Relaxed point defects in LiTaS2 (P63/mmc)

Each is one defect in a periodic cell, named by the atoms that it adds and removes. Nearby atoms may have rearranged, and its site needn't be the most stable one. Unless it was free, the lattice is the bulk crystal's, which may come from another functional.

One interstitial H atom (HLi18S36Ta18, charge -1), loosely relaxed in r2SCAN+rVV10:
73
Lattice="10.0042 0 0 5.0021 8.6639 0 0 0 12.9173" pbc="T T T"
Li 6.67 0.003 0.01
Li 0.164 0.101 0.006
Li 3.155 0.111 0.012
Li 1.666 2.703 0.015
Li 4.971 2.869 0.029
Li 8.367 2.867 0.034
Li 3.34 5.775 0.009
Li 6.669 5.817 0.035
Li 10.002 5.778 0.005
H 1.654 0.974 0.258
S 6.668 1.924 1.687
S 5 4.814 1.686
S 8.338 4.815 1.688
S 11.669 4.796 1.684
S 9.986 7.711 1.682
S 13.352 7.711 1.679
S 3.339 1.93 1.757
S 10.004 1.929 1.763
S 6.67 7.702 1.759
Ta 1.672 0.971 3.332
Ta 5.016 0.97 3.286
Ta 8.335 0.971 3.284
Ta 3.345 3.862 3.284
Ta 6.675 3.857 3.268
Ta 10 3.859 3.287
Ta 5.007 6.739 3.284
Ta 8.339 6.738 3.285
Ta 11.674 6.743 3.25
S 11.671 4.825 4.848
S 10.013 7.695 4.847
S 13.326 7.694 4.844
S 3.357 1.939 4.879
S 6.669 1.937 4.857
S 9.981 1.935 4.882
S 5.01 4.81 4.855
S 8.33 4.812 4.857
S 6.666 7.68 4.881
Li 11.673 2.895 6.447
Li 10.012 5.779 6.446
Li 13.332 5.778 6.444
Li 8.345 8.661 6.448
Li 11.672 8.656 6.444
Li 5.004 2.889 6.488
Li 8.336 2.888 6.488
Li 6.67 5.774 6.487
Li 14.996 8.657 6.452
S 1.669 0.961 7.975
S 5.031 0.95 8.076
S 8.308 0.949 8.076
S 6.669 3.848 8.107
S 3.339 3.876 8.075
S 10.004 3.876 8.073
S 4.976 6.716 8.074
S 8.364 6.72 8.071
S 11.672 6.737 8.103
Ta 3.334 1.919 9.593
Ta 9.994 1.919 9.592
Ta 6.664 7.687 9.589
Ta 6.663 1.921 9.682
Ta 4.998 4.802 9.681
Ta 8.334 4.806 9.679
Ta 11.667 4.805 9.671
Ta 9.999 7.694 9.672
Ta 13.332 7.693 9.674
S 1.667 0.954 10.992
S 4.976 0.965 11.247
S 8.365 0.966 11.246
S 3.325 3.821 11.246
S 10.013 3.82 11.242
S 5.024 6.756 11.243
S 8.316 6.756 11.239
S 6.672 3.85 11.271
S 11.672 6.735 11.262
